Relaxed surfaces of CuAl4Ti5 (P4/m)

Miller indices refer to the conventional cell with roughly a = 6.3 Å, c = 4.0 Å. A slab's termination, or an adsorbate's site, needn't be the most stable one. Unless it was free, the lattice is the bulk crystal's, which may come from another functional.

A (001) slab (24 Al, 6 Cu and 30 Ti atoms, net moment 2.5 μB), relaxed in r2SCAN with the first 20 atoms held:
60
Lattice="8.6525 0 0 0.0408 8.7511 0 0 0 25.0999" pbc="T T F"
Ti 4.326 0 11.51
Ti 1.708 0.874 11.51
Ti 7.804 1.721 11.51
Ti 5.196 2.654 11.51
Ti 2.638 3.502 11.51
Ti 0.02 4.376 11.51
Ti 6.055 5.249 11.51
Ti 3.498 6.097 11.51
Ti 0.89 7.03 11.51
Ti 6.985 7.877 11.51
Cu 0 0 13.59
Al 6.13 0.842 13.59
Al 3.494 1.805 13.59
Al 0.853 2.571 13.59
Al 6.87 3.534 13.59
Cu 4.347 4.376 13.59
Al 1.824 5.217 13.59
Al 7.84 6.18 13.59
Al 5.2 6.946 13.59
Al 2.564 7.909 13.59
Ti 4.326 0 7.459
Ti 1.714 0.873 7.459
Ti 7.786 1.729 7.455
Ti 5.175 2.65 7.451
Ti 2.632 3.48 7.452
Ti 0.02 4.376 7.453
Ti 6.062 5.271 7.452
Ti 3.518 6.101 7.451
Ti 0.907 7.022 7.455
Ti 6.979 7.878 7.459
Al 6.108 0.852 9.448
Al 3.483 1.791 9.449
Al 0.856 2.584 9.448
Al 6.876 3.531 9.442
Cu 4.347 4.376 9.447
Al 1.817 5.22 9.442
Al 7.837 6.167 9.448
Al 5.211 6.961 9.449
Al 2.585 7.899 9.448
Cu 0 0 9.458
Ti 4.326 0 15.634
Ti 0.02 4.376 15.636
Ti 1.742 0.877 15.68
Ti 7.799 1.758 15.675
Ti 5.2 2.618 15.674
Ti 2.604 3.498 15.68
Ti 6.089 5.253 15.68
Ti 3.493 6.133 15.674
Ti 0.894 6.993 15.675
Ti 6.951 7.874 15.68
Cu 0 0 17.51
Cu 4.347 4.376 17.509
Al 6.116 0.85 17.683
Al 3.491 1.791 17.681
Al 0.856 2.584 17.683
Al 6.882 3.527 17.685
Al 1.811 5.225 17.685
Al 7.837 6.167 17.683
Al 5.203 6.96 17.681
Al 2.577 7.902 17.683
